Relaxed point defects in Rh2Si (I4/mcm)

Each is one defect in a periodic cell, named by the atoms that it adds and removes. Nearby atoms may have rearranged, and its site needn't be the most stable one. Unless it was free, the lattice is the bulk crystal's, which may come from another functional.

One interstitial H atom (HRh24Si12), relaxed in r2SCAN with the lattice free:
37
Lattice="-5.6613 -5.6613 0 11.3226 0 0 -8.492 -8.492 7.4667" pbc="T T T"
H -2.822 -5.671 1.246
Si 0.036 -5.672 1.244
Si 5.642 -5.671 1.244
Si 2.839 -2.868 1.244
Si 8.5 -2.813 1.244
Rh -6.59 -7.565 2.496
Rh -0.923 -7.571 2.498
Rh -3.781 -6.63 2.494
Rh 1.907 -6.603 2.496
Rh -1.863 -4.712 2.494
Rh 3.771 -4.739 2.496
Rh 0.945 -3.778 2.496
Rh 6.601 -3.772 2.498
Si -8.486 -8.498 3.738
Si -2.819 -8.506 3.738
Si -5.657 -5.668 3.738
Si 0.012 -5.674 3.738
Rh -9.415 -10.402 4.976
Rh -3.752 -10.403 4.978
Rh -6.582 -9.431 4.979
Rh -0.923 -9.434 4.979
Rh -4.724 -7.573 4.979
Rh 0.94 -7.57 4.979
Rh -1.891 -6.602 4.976
Rh 3.768 -6.601 4.978
Si -11.309 -11.33 6.217
Si -5.659 -11.335 6.217
Si -8.486 -8.508 6.217
Si -2.82 -8.496 6.217
Rh -12.273 -13.205 7.462
Rh -6.585 -13.231 7.46
Rh -9.415 -12.264 7.457
Rh -3.759 -12.269 7.46
Rh -7.552 -10.401 7.457
Rh -1.886 -10.396 7.46
Rh -4.694 -9.461 7.462
Rh 0.94 -9.434 7.46
